Relaxed structures from a DFT study of interstitial H in amorphous InGaZnO4

They can include metastable forms and reference structures, such as a clean host or a free molecule. Learned potentials proposed many of the starting structures, and made any amorphous part.

A periodic cell (Ga24HIn24O96Zn24, charge +1), relaxed in HSE06:
169
Lattice="12.9229 0 0 0 12.9229 0 0 0 12.9229" pbc="T T T"
O 5.811 0.725 0.096
Ga 11.215 1.953 0.085
O 8.503 8.354 0.076
O 9.679 2.906 0.219
Ga 7.012 5.037 0.236
Ga 12.751 10.762 0.264
In 3.819 0.413 0.6
O 1.569 4.014 0.632
O 8.837 5.521 0.632
O 11.273 9.846 0.721
O 10.906 0.186 0.903
Ga 9.669 7.132 0.958
O 6.451 10.441 1.027
Ga 3.349 4.202 1.169
O 4.692 8.123 1.301
In 6.773 8.395 1.261
O 3.431 11.06 1.269
O 8.093 12.872 1.402
Ga 0.111 0.676 1.65
O 12.11 2.359 1.725
O 6.939 3.854 1.712
O 0.345 11.756 1.65
O 2.05 0.825 1.83
In 12.768 4.395 1.84
Zn 6.6 1.071 1.855
Ga 1.768 6.939 1.851
In 9.173 3.938 1.978
Ga 5.137 11.041 2.098
O 3.202 5.835 2.182
Ga 9.659 12.861 2.275
O 10.401 7.655 2.529
Zn 2.109 11.725 2.499
O 4.951 12.825 2.482
Zn 10.928 9.571 2.618
O 3.723 3.29 2.732
O 2.228 8.519 2.7
O 0.37 6.24 2.833
O 7.218 7.186 2.803
O 10.995 4.456 2.973
Ga 4.051 8.384 2.968
O 10.293 11.426 3.232
O 9.61 1.42 3.414
In 2.292 2.016 3.532
O 4.908 9.933 3.519
O 12.755 0.758 3.591
Ga 6.744 3.669 3.596
O 6.537 1.81 3.683
O 0.741 3.426 3.687
Zn 3.873 5.032 3.816
Zn 11.074 6.324 3.779
In 11.425 2.384 3.863
O 8.493 4.21 3.926
O 12.298 9.789 4.094
H 1.143 4.104 4.241
Zn 1.336 9.408 4.194
Ga 6.343 6.671 4.279
O 1.682 11.327 4.278
Zn 5.099 0.587 4.356
O 5.711 4.927 4.359
O 4.577 7.369 4.389
In 12.446 11.911 4.572
O 8.004 9.807 4.712
Zn 8.169 1.295 4.78
Zn 0.918 6.411 4.792
Zn 9.226 11.272 4.841
O 3.297 1.037 4.925
Zn 6.053 10.198 5.051
O 2.653 5.451 5.317
O 10.303 7.607 5.381
O 12.206 5.674 5.494
O 1.561 8.052 5.589
Ga 8.594 8.338 5.62
O 5.089 12.016 5.607
Zn 9.263 3.912 5.686
Zn 11.581 9.02 5.67
O 11.063 2.921 5.837
O 7.168 7.196 5.823
Zn 3.4 7.339 5.897
O 8.135 12.57 5.875
O 7.794 2.71 6.025
O 10.865 11.743 6.03
In 2.762 12.238 5.962
Zn 12.692 3.958 6.25
O 1.565 3.073 6.404
O 0.629 12.773 6.409
Ga 2.807 4.369 6.807
Zn 10.881 6.276 6.832
O 2.543 10.441 6.905
O 5.939 9.848 6.971
Zn 6.462 12.012 6.964
O 4.458 3.749 7.308
Zn 1.264 9.089 7.273
O 12.306 9.615 7.321
O 8.709 8.735 7.441
O 9.686 4.815 7.451
In 9.382 12.441 7.588
Ga 7.625 2.214 7.732
O 4.08 7.759 7.668
Zn 4.154 9.879 7.67
In 0.98 1.564 7.755
In 6.643 8.09 7.814
In 12.338 11.703 7.752
O 2.917 0.623 7.866
O 6.237 1.009 7.948
O 9.248 1.479 8.215
O 12.681 3.55 8.222
O 2.235 5.438 8.226
In 4.425 1.966 8.362
In 10.794 2.796 8.356
O 11.323 7.226 8.404
O 12.034 0.895 8.555
Zn 5.715 4.644 8.564
O 6.857 6.196 8.628
In 10.39 9.121 8.606
O 7.598 11.828 8.672
Ga 8.457 5.193 8.811
O 10.518 11.235 8.807
O 7.434 3.631 8.87
Ga 2.941 7.029 8.906
O 1.43 8.113 9.021
Zn 0.789 4.683 9.293
O 4.13 10.861 9.35
O 0.845 11.724 9.444
Ga 12.678 7.538 9.578
In 2.892 12.518 9.796
Ga 6.468 12.916 9.77
O 6.328 8.71 9.911
O 4.693 3.546 9.995
O 4.739 0.766 10.1
O 1.52 1.461 10.082
O 10.242 3.697 10.201
Zn 8.158 10.691 10.172
O 9.065 8.988 10.279
O 8.949 6.03 10.376
O 11.893 9.019 10.354
In 12.623 0.418 10.53
O 12.791 5.969 10.519
O 3.747 6.506 10.469
Zn 0.427 10.233 10.526
Ga 5.227 10.042 10.552
O 7.379 1.238 10.754
Ga 3.696 4.719 10.936
O 1.862 4.319 10.952
In 7.661 7.51 11.021
O 6.421 11.402 11.022
In 8.768 2.641 11.207
O 10.59 1.098 11.323
In 10.723 5.427 11.364
In 5.607 2.243 11.576
O 12.011 11.63 11.668
O 4.071 9.268 11.773
O 7.053 3.754 11.852
In 10.312 9.196 11.94
O 9.064 11.195 11.926
O 2.925 12.237 11.888
In 1.726 2.44 11.963
Ga 0.85 5.462 12.159
Ga 10.359 12.377 12.171
O 1.198 9.914 12.3
O 10.829 7.195 12.432
O 0.085 1.323 12.522
O 6.369 6.711 12.521
In 4.106 7.191 12.492
Ga 2.918 10.488 12.508
O 3.649 2.377 12.678
O 12.17 4.689 12.735
O 4.256 5.01 12.674
Zn 7.256 11.871 12.845
O 1.807 6.856 12.913

A periodic cell (Ga24HIn24O96Zn24, charge +1), relaxed in r2SCAN:
169
Lattice="12.9229 0 0 0 12.9229 0 0 0 12.9229" pbc="T T T"
Ga 11.194 1.943 0.028
O 9.715 3.007 0.075
O 8.488 8.333 0.083
O 5.733 0.733 0.207
Ga 6.969 4.98 0.243
Ga 12.69 10.796 0.248
In 3.705 0.451 0.589
O 1.581 4.01 0.645
O 11.236 9.85 0.731
O 10.806 0.192 0.829
O 8.718 5.503 0.752
Ga 9.622 7.086 0.998
O 6.463 10.512 1.08
Ga 3.343 4.192 1.206
O 4.69 8.215 1.315
In 6.777 8.429 1.272
O 3.395 11.125 1.261
O 8.001 0.078 1.446
O 0.296 11.797 1.627
Ga 0.143 0.727 1.658
O 12.07 2.341 1.674
O 6.914 3.64 1.721
Zn 6.68 1.458 1.762
Ga 1.769 6.961 1.828
O 2.042 0.873 1.909
In 12.817 4.364 1.925
In 9.204 3.853 1.967
Ga 5.088 11.031 2.096
O 3.235 5.879 2.171
Ga 9.614 12.902 2.244
Zn 2.027 11.722 2.504
O 10.355 7.661 2.555
Zn 10.872 9.566 2.617
O 4.826 12.835 2.604
O 2.218 8.556 2.661
O 3.639 3.3 2.803
O 0.375 6.277 2.805
O 7.204 7.226 2.832
O 10.965 4.488 2.94
Ga 4.032 8.412 2.993
H 4.049 0.023 3.212
O 10.258 11.471 3.222
O 9.593 1.525 3.345
O 12.745 0.734 3.589
O 4.83 10.003 3.568
O 6.554 1.832 3.743
Ga 6.764 3.696 3.667
In 2.11 2.169 3.751
Zn 3.838 5.037 3.822
Zn 11.067 6.329 3.782
In 11.465 2.405 3.857
O 0.503 3.455 3.858
O 8.49 4.284 3.916
O 12.247 9.753 4.069
Zn 1.286 9.345 4.182
O 5.689 4.958 4.349
Ga 6.328 6.704 4.304
O 1.64 11.256 4.268
O 4.586 7.437 4.426
In 12.407 11.877 4.528
O 3.338 0.82 4.63
Zn 5.303 0.751 4.677
Zn 0.972 6.289 4.732
O 7.99 9.812 4.715
Zn 8.254 1.309 4.795
Zn 9.217 11.277 4.854
Zn 6.053 10.201 5.049
O 2.735 5.5 5.368
O 12.204 5.686 5.449
O 10.281 7.588 5.397
Zn 9.281 3.974 5.649
O 1.539 7.996 5.564
Ga 8.59 8.342 5.642
Zn 11.583 8.965 5.663
O 5.135 12.066 5.679
O 11.06 2.94 5.862
Zn 12.896 3.897 5.906
O 7.163 7.187 5.861
Zn 3.396 7.361 5.927
In 2.762 12.197 5.928
O 8.152 12.595 5.899
O 7.815 2.741 6.017
O 10.86 11.742 6.026
O 1.8 2.963 6.266
O 0.666 12.782 6.363
Ga 2.913 4.349 6.796
Zn 10.956 6.241 6.821
O 2.536 10.395 6.889
O 5.937 9.855 6.972
Zn 6.512 11.928 7.028
Zn 1.26 9.029 7.247
O 4.585 3.743 7.296
O 12.312 9.587 7.303
O 9.693 4.83 7.42
O 8.686 8.779 7.457
In 9.417 12.45 7.63
In 1.023 1.586 7.71
Ga 7.662 2.22 7.727
O 4.136 7.75 7.694
Zn 4.148 9.866 7.671
In 12.374 11.693 7.707
O 2.967 0.603 7.813
In 6.622 8.073 7.835
O 6.28 1.009 7.976
O 12.828 3.552 8.024
O 9.279 1.499 8.245
In 10.875 2.839 8.151
O 2.33 5.37 8.247
In 4.45 1.968 8.38
O 11.307 7.197 8.411
O 12.046 0.903 8.476
Zn 5.774 4.641 8.63
In 10.396 9.118 8.609
O 6.917 6.194 8.724
O 7.621 11.795 8.712
O 10.577 11.236 8.831
O 7.501 3.599 8.939
Ga 8.544 5.168 8.852
Ga 2.981 6.99 8.918
O 1.446 8.051 8.987
Zn 0.808 4.652 9.248
O 4.123 10.859 9.337
O 0.842 11.712 9.426
Ga 12.687 7.5 9.568
In 2.877 12.518 9.768
Ga 6.476 12.902 9.784
O 6.329 8.742 9.931
O 1.522 1.471 10.023
O 4.72 3.542 10.001
O 4.74 0.754 10.119
O 10.302 3.713 10.055
Zn 8.084 10.612 10.22
O 9.06 8.944 10.287
O 11.898 8.974 10.365
In 12.586 0.423 10.47
O 12.806 5.923 10.5
O 8.961 5.963 10.461
O 3.797 6.496 10.491
Zn 0.375 10.247 10.523
Ga 5.19 10.049 10.574
O 7.386 1.165 10.852
O 1.881 4.328 10.94
In 8.785 2.647 11.035
Ga 3.721 4.707 10.963
In 7.633 7.455 11.014
O 6.372 11.413 11.062
O 10.565 1.091 11.242
In 10.759 5.353 11.39
In 5.598 2.212 11.597
O 11.959 11.617 11.625
O 7.049 3.721 11.847
O 4.028 9.273 11.785
In 1.69 2.454 11.929
O 8.984 11.185 11.946
O 2.861 12.247 11.867
In 10.302 9.139 11.958
Ga 10.291 12.373 12.096
Ga 0.861 5.452 12.167
O 1.147 9.92 12.307
O 0.068 1.303 12.472
O 6.341 6.691 12.548
O 10.807 7.132 12.485
In 4.108 7.186 12.532
Ga 2.865 10.498 12.504
O 3.624 2.393 12.644
O 4.294 4.976 12.713
O 12.207 4.657 12.757
O 1.833 6.861 12.887
Zn 7.211 11.973 12.874

A periodic cell (Ga24HIn24O96Zn24, charge +1), relaxed in HSE06:
169
Lattice="12.9229 0 0 0 12.9229 0 0 0 12.9229" pbc="T T T"
Ga 11.196 1.939 0.036
O 9.708 2.983 0.111
O 8.478 8.335 0.087
O 5.712 0.756 0.214
Ga 6.989 4.979 0.238
Ga 12.711 10.776 0.223
In 3.698 0.456 0.58
O 1.569 4.017 0.646
O 11.262 9.831 0.706
O 10.837 0.185 0.845
O 8.728 5.509 0.756
Ga 9.626 7.095 0.99
O 6.462 10.512 1.1
Ga 3.321 4.227 1.211
O 4.704 8.187 1.307
In 6.78 8.437 1.282
O 3.399 11.123 1.253
O 8.026 0.111 1.4
O 0.322 11.787 1.583
Ga 0.121 0.703 1.658
Zn 6.708 1.486 1.734
O 12.082 2.335 1.672
O 6.939 3.65 1.72
Ga 1.759 6.96 1.829
O 2.032 0.867 1.903
In 12.818 4.35 1.928
In 9.217 3.874 1.97
Ga 5.076 11.022 2.102
O 3.225 5.889 2.186
Ga 9.615 12.897 2.237
O 10.375 7.66 2.537
Zn 2.021 11.72 2.495
Zn 10.87 9.583 2.603
O 4.804 12.819 2.613
O 2.224 8.549 2.659
O 3.629 3.316 2.788
O 0.379 6.257 2.809
O 7.204 7.254 2.842
O 10.977 4.475 2.938
Ga 4.037 8.387 2.98
H 4.026 0.001 3.205
O 10.186 11.431 3.184
O 9.606 1.493 3.36
O 12.69 0.689 3.567
O 4.841 9.973 3.556
O 6.556 1.831 3.731
In 2.125 2.164 3.703
Ga 6.783 3.69 3.663
Zn 3.85 5.042 3.832
Zn 11.092 6.328 3.767
In 11.465 2.385 3.853
O 0.506 3.409 3.85
O 8.509 4.257 3.914
O 12.252 9.786 4.072
Zn 1.288 9.351 4.174
O 5.71 4.958 4.326
Ga 6.333 6.707 4.304
O 1.657 11.265 4.27
O 4.581 7.415 4.415
O 3.318 0.837 4.641
In 12.449 11.881 4.585
Zn 5.283 0.752 4.651
Zn 0.974 6.286 4.748
O 7.987 9.813 4.748
Zn 8.251 1.31 4.792
Zn 9.213 11.282 4.844
Zn 6.044 10.194 5.058
O 2.735 5.485 5.38
O 10.288 7.605 5.399
O 12.207 5.676 5.454
O 1.54 8.002 5.559
Ga 8.592 8.341 5.649
Zn 9.292 3.946 5.659
Zn 11.583 8.991 5.662
O 5.133 12.07 5.673
O 11.064 2.921 5.853
Zn 12.877 3.876 5.915
O 7.159 7.198 5.857
Zn 3.394 7.353 5.923
In 2.766 12.208 5.936
O 8.159 12.596 5.903
O 7.81 2.736 6.017
O 10.867 11.749 6.023
O 1.765 2.972 6.318
O 0.666 12.773 6.383
Ga 2.891 4.345 6.815
Zn 10.949 6.247 6.818
O 2.554 10.408 6.881
O 5.937 9.853 6.986
Zn 6.514 11.94 7.022
Zn 1.268 9.047 7.241
O 4.554 3.728 7.312
O 12.321 9.612 7.301
O 9.698 4.825 7.434
O 8.693 8.757 7.466
In 9.417 12.457 7.618
In 1.016 1.581 7.736
Ga 7.661 2.222 7.726
O 4.108 7.754 7.696
Zn 4.147 9.862 7.693
In 12.365 11.7 7.727
O 2.963 0.61 7.827
In 6.639 8.083 7.839
O 6.279 1.018 7.978
O 12.797 3.538 8.059
O 9.287 1.503 8.216
In 10.863 2.843 8.182
O 2.316 5.377 8.257
In 4.451 1.961 8.384
O 11.318 7.223 8.395
O 12.051 0.894 8.498
Zn 5.762 4.633 8.622
In 10.392 9.119 8.612
O 6.902 6.193 8.685
O 7.629 11.817 8.713
Ga 8.517 5.177 8.837
O 10.557 11.229 8.805
O 7.489 3.608 8.917
Ga 2.966 6.996 8.923
O 1.436 8.06 8.988
Zn 0.795 4.657 9.251
O 4.117 10.852 9.361
O 0.847 11.72 9.426
Ga 12.682 7.512 9.564
In 2.882 12.519 9.772
Ga 6.485 12.912 9.786
O 6.336 8.727 9.938
O 1.522 1.466 10.03
O 4.706 3.544 10.013
O 4.747 0.753 10.11
O 10.286 3.699 10.093
Zn 8.115 10.643 10.223
O 9.065 8.957 10.293
O 8.956 5.976 10.438
O 11.895 8.983 10.361
In 12.597 0.427 10.481
O 12.793 5.936 10.498
O 3.774 6.496 10.496
Zn 0.39 10.241 10.508
Ga 5.21 10.047 10.575
O 7.379 1.189 10.842
O 1.863 4.332 10.949
Ga 3.702 4.707 10.967
In 7.648 7.466 11.027
In 8.784 2.644 11.084
O 6.391 11.413 11.057
O 10.565 1.087 11.264
In 10.76 5.366 11.368
In 5.586 2.211 11.59
O 11.978 11.626 11.622
O 4.057 9.275 11.797
In 1.684 2.462 11.924
O 7.046 3.706 11.861
O 2.884 12.244 11.864
In 10.303 9.141 11.953
O 9.013 11.187 11.953
Ga 10.318 12.371 12.114
Ga 0.847 5.46 12.17
O 1.172 9.919 12.283
O 0.065 1.324 12.457
O 6.352 6.673 12.534
O 10.778 7.136 12.457
In 4.12 7.184 12.521
Ga 2.885 10.498 12.495
O 3.606 2.38 12.62
O 4.267 4.986 12.713
O 12.192 4.686 12.764
O 1.828 6.856 12.895
Zn 7.222 11.956 12.882

A periodic cell (Ga24HIn24O96Zn24, charge -1), relaxed in r2SCAN:
169
Lattice="12.9229 0 0 0 12.9229 0 0 0 12.9229" pbc="T T T"
Ga 11.231 1.937 0.038
O 5.792 0.717 0.107
O 9.713 2.947 0.074
O 8.496 8.347 0.051
Ga 6.938 4.998 0.22
Ga 12.728 10.825 0.298
O 8.739 5.502 0.65
In 3.788 0.469 0.711
O 1.592 3.996 0.655
O 11.274 9.852 0.735
O 10.851 0.177 0.837
Ga 9.62 7.082 0.924
O 6.477 10.481 1.029
Ga 3.378 4.135 1.186
O 4.715 8.178 1.336
In 6.79 8.421 1.267
O 3.427 11.129 1.322
O 8.066 0.027 1.394
Ga 0.177 0.733 1.71
O 12.104 2.33 1.68
O 6.887 3.754 1.69
O 0.367 11.809 1.677
Zn 6.596 1.174 1.854
In 9.156 3.853 1.904
In 12.835 4.362 1.93
Ga 1.795 6.905 1.873
O 2.059 0.914 1.974
O 3.285 5.841 2.137
Ga 5.163 11.088 2.1
Ga 9.649 12.902 2.243
O 10.32 7.69 2.482
O 5.019 12.868 2.5
O 2.222 8.538 2.637
Zn 10.882 9.576 2.618
Zn 2.141 11.834 2.601
O 3.65 3.277 2.817
O 10.934 4.453 2.814
O 7.259 7.235 2.83
O 0.407 6.24 2.853
Ga 4.029 8.46 2.985
O 10.213 11.431 3.195
O 9.617 1.479 3.384
O 4.825 10.038 3.541
O 12.709 0.75 3.625
Ga 6.755 3.701 3.608
Zn 11.002 6.366 3.624
O 6.537 1.842 3.731
In 2.094 2.224 3.837
Zn 3.876 5.022 3.801
In 11.452 2.462 3.873
O 0.471 3.491 3.897
O 8.507 4.226 3.888
O 12.266 9.788 4.043
Zn 1.253 9.298 4.146
O 5.733 4.988 4.329
Ga 6.345 6.739 4.291
O 1.68 11.216 4.3
Zn 5.073 0.634 4.355
O 4.619 7.496 4.413
In 12.484 11.884 4.551
O 7.853 9.9 4.744
O 3.231 0.892 4.794
Zn 8.199 1.345 4.78
Zn 9.143 11.308 4.787
Zn 0.824 6.198 4.935
Zn 5.928 10.244 5.092
O 11.798 5.752 5.205
O 2.861 5.475 5.367
O 10.191 7.911 5.479
O 1.563 7.952 5.522
Zn 9.314 4.022 5.641
O 5.097 12.075 5.647
Ga 8.476 8.483 5.724
Zn 11.373 9.376 5.703
O 11.12 2.971 5.913
O 7.123 7.232 5.88
Zn 3.414 7.32 5.895
O 8.184 12.627 5.902
O 7.871 2.765 6.032
Zn 12.861 4.042 6.026
O 10.859 11.505 5.997
In 2.771 12.169 5.961
O 1.816 2.922 6.303
O 0.628 12.729 6.378
H 0.721 5.415 6.61
Zn 10.857 6.411 6.716
Ga 2.914 4.326 6.791
O 2.483 10.387 6.946
O 5.874 9.884 7.015
Zn 6.496 11.998 6.977
Zn 1.238 8.953 7.178
O 4.61 3.687 7.263
O 9.677 4.895 7.397
O 12.333 9.566 7.374
O 8.559 8.856 7.557
In 9.427 12.407 7.622
In 1.023 1.552 7.71
Ga 7.687 2.211 7.72
O 4.14 7.741 7.687
Zn 4.096 9.873 7.72
In 12.418 11.641 7.786
O 2.949 0.54 7.854
In 6.521 8.067 7.861
O 6.3 0.999 7.954
O 9.302 1.467 8.231
In 10.881 2.818 8.17
O 12.853 3.414 8.176
In 4.442 1.926 8.327
O 2.519 5.252 8.378
O 11.257 7.173 8.41
O 12.056 0.816 8.494
Zn 5.764 4.591 8.593
In 10.366 9.087 8.601
O 6.868 6.173 8.712
O 7.622 11.791 8.684
Ga 8.516 5.192 8.809
O 10.562 11.203 8.838
O 7.518 3.593 8.926
Ga 3.006 6.965 8.918
O 1.448 7.979 8.929
Zn 0.867 4.64 9.231
O 4.082 10.825 9.404
Ga 12.68 7.482 9.516
O 0.871 11.69 9.492
In 2.894 12.52 9.838
Ga 6.497 12.902 9.765
O 4.716 3.519 9.997
O 6.31 8.723 9.963
O 4.764 0.751 10.091
O 1.565 1.442 10.067
O 10.316 3.701 10.059
Zn 8.097 10.6 10.177
O 9.073 8.94 10.3
O 8.966 5.972 10.418
O 11.924 8.956 10.354
In 12.62 0.418 10.498
O 12.831 5.914 10.47
O 3.799 6.531 10.521
Ga 5.189 10.038 10.617
Zn 0.399 10.216 10.573
O 7.416 1.179 10.797
Ga 3.732 4.724 10.927
In 8.793 2.662 11.043
O 1.901 4.309 10.966
In 7.648 7.456 11.018
O 6.4 11.401 11.031
O 10.6 1.084 11.247
In 10.786 5.37 11.337
In 5.619 2.221 11.579
O 11.982 11.603 11.652
O 7.06 3.744 11.815
O 4.035 9.288 11.847
In 10.335 9.172 11.948
O 9.019 11.18 11.911
O 2.911 12.289 11.943
In 1.739 2.429 11.96
Ga 10.315 12.375 12.105
Ga 0.874 5.434 12.166
O 10.827 7.147 12.437
O 1.179 9.942 12.351
O 0.097 1.297 12.48
O 6.341 6.711 12.542
In 4.089 7.174 12.568
Ga 2.893 10.535 12.571
O 3.662 2.401 12.728
O 12.208 4.653 12.736
O 4.313 4.965 12.688
Zn 7.232 11.948 12.832
O 1.827 6.84 12.914

A periodic cell (Ga24HIn24O96Zn24, charge -1), relaxed in HSE06:
169
Lattice="12.9229 0 0 0 12.9229 0 0 0 12.9229" pbc="T T T"
Ga 11.232 1.923 0.049
O 5.772 0.736 0.102
O 9.71 2.92 0.109
O 8.49 8.348 0.056
Ga 6.968 5.003 0.213
Ga 12.747 10.805 0.276
O 1.581 3.997 0.649
O 8.764 5.506 0.644
In 3.783 0.471 0.697
O 11.297 9.836 0.711
O 10.872 0.163 0.852
Ga 9.629 7.094 0.916
O 6.475 10.472 1.044
Ga 3.358 4.159 1.185
O 4.723 8.146 1.329
In 6.79 8.419 1.271
O 3.43 11.123 1.312
O 8.081 0.049 1.357
O 0.395 11.798 1.636
Ga 0.165 0.706 1.716
O 12.12 2.311 1.677
O 6.911 3.783 1.686
Zn 6.596 1.156 1.846
In 9.168 3.874 1.904
In 12.841 4.334 1.925
Ga 1.776 6.901 1.869
O 2.054 0.904 1.973
Ga 5.153 11.079 2.099
O 3.26 5.841 2.15
Ga 9.646 12.886 2.238
O 10.348 7.68 2.466
O 5.01 12.858 2.489
O 2.22 8.524 2.64
Zn 10.878 9.586 2.604
Zn 2.138 11.819 2.588
O 3.645 3.289 2.801
O 10.952 4.419 2.813
O 0.39 6.218 2.834
O 7.257 7.26 2.838
Ga 4.028 8.438 2.972
O 10.119 11.376 3.15
O 9.634 1.434 3.405
O 4.826 10.013 3.527
O 12.666 0.706 3.609
Ga 6.768 3.699 3.593
Zn 11.087 6.345 3.57
O 6.535 1.844 3.716
In 2.115 2.214 3.789
Zn 3.884 5.028 3.808
In 11.455 2.435 3.87
O 0.48 3.442 3.885
O 8.523 4.191 3.881
O 12.273 9.825 4.043
Zn 1.256 9.307 4.144
Zn 5.061 0.632 4.343
O 5.749 4.988 4.307
Ga 6.348 6.742 4.291
O 1.7 11.231 4.306
O 4.611 7.473 4.398
In 12.53 11.89 4.611
O 3.225 0.918 4.811
Zn 8.198 1.351 4.776
O 7.837 9.908 4.781
Zn 9.132 11.312 4.781
Zn 0.829 6.212 4.979
Zn 5.91 10.238 5.097
O 11.816 5.772 5.201
O 2.857 5.463 5.38
O 10.184 7.949 5.511
O 1.57 7.966 5.529
Zn 9.322 4.002 5.646
O 5.091 12.077 5.644
Ga 8.466 8.492 5.743
Zn 11.376 9.404 5.701
O 11.124 2.965 5.902
O 7.111 7.246 5.878
Zn 3.418 7.313 5.894
O 8.187 12.631 5.906
O 7.867 2.764 6.032
Zn 12.865 4.011 6.021
O 10.864 11.53 5.985
In 2.78 12.188 5.971
O 1.789 2.918 6.357
O 0.634 12.725 6.405
H 0.71 5.388 6.652
Zn 10.845 6.422 6.701
Ga 2.887 4.323 6.81
O 2.504 10.405 6.936
O 5.868 9.884 7.028
Zn 6.502 12.006 6.97
Zn 1.248 8.982 7.182
O 4.577 3.676 7.282
O 9.681 4.892 7.409
O 12.344 9.597 7.37
O 8.546 8.842 7.578
In 9.427 12.423 7.609
In 1.017 1.547 7.747
Ga 7.687 2.214 7.719
O 4.122 7.746 7.693
Zn 4.095 9.877 7.744
In 12.411 11.65 7.809
O 2.95 0.547 7.87
In 6.519 8.072 7.867
O 6.299 1.007 7.954
O 9.314 1.478 8.201
In 10.864 2.842 8.185
O 12.826 3.39 8.224
In 4.445 1.919 8.33
O 2.51 5.263 8.391
O 11.263 7.203 8.392
O 12.061 0.801 8.517
Zn 5.753 4.585 8.59
In 10.353 9.087 8.598
O 6.853 6.172 8.676
O 7.632 11.817 8.685
Ga 8.492 5.2 8.799
O 10.539 11.195 8.806
O 7.505 3.603 8.903
Ga 2.994 6.974 8.924
O 1.44 7.989 8.934
Zn 0.85 4.653 9.223
O 4.076 10.821 9.433
Ga 12.671 7.496 9.511
O 0.879 11.696 9.494
In 2.9 12.524 9.843
Ga 6.506 12.913 9.768
O 4.705 3.524 10.014
O 6.309 8.706 9.971
O 4.771 0.752 10.084
O 1.569 1.433 10.075
O 10.292 3.696 10.09
Zn 8.131 10.633 10.174
O 9.077 8.954 10.306
O 11.92 8.968 10.348
O 8.959 5.989 10.399
In 12.628 0.421 10.508
O 12.814 5.929 10.464
O 3.78 6.533 10.526
Ga 5.208 10.036 10.62
Zn 0.414 10.21 10.56
O 7.41 1.205 10.786
Ga 3.71 4.727 10.928
O 1.88 4.314 10.97
In 7.662 7.472 11.027
O 6.418 11.4 11.026
In 8.796 2.655 11.091
O 10.599 1.076 11.269
In 10.78 5.381 11.322
In 5.613 2.226 11.574
O 12.001 11.611 11.649
O 7.063 3.733 11.825
In 10.34 9.171 11.94
O 4.063 9.289 11.857
O 9.046 11.18 11.916
O 2.93 12.284 11.94
In 1.734 2.439 11.952
Ga 10.339 12.368 12.121
Ga 0.857 5.443 12.163
O 1.202 9.938 12.331
O 10.806 7.154 12.409
O 0.094 1.319 12.46
O 6.355 6.698 12.532
In 4.094 7.172 12.556
Ga 2.91 10.533 12.56
O 3.643 2.395 12.714
O 12.194 4.68 12.739
O 4.282 4.977 12.685
Zn 7.246 11.923 12.839
O 1.821 6.836 12.916
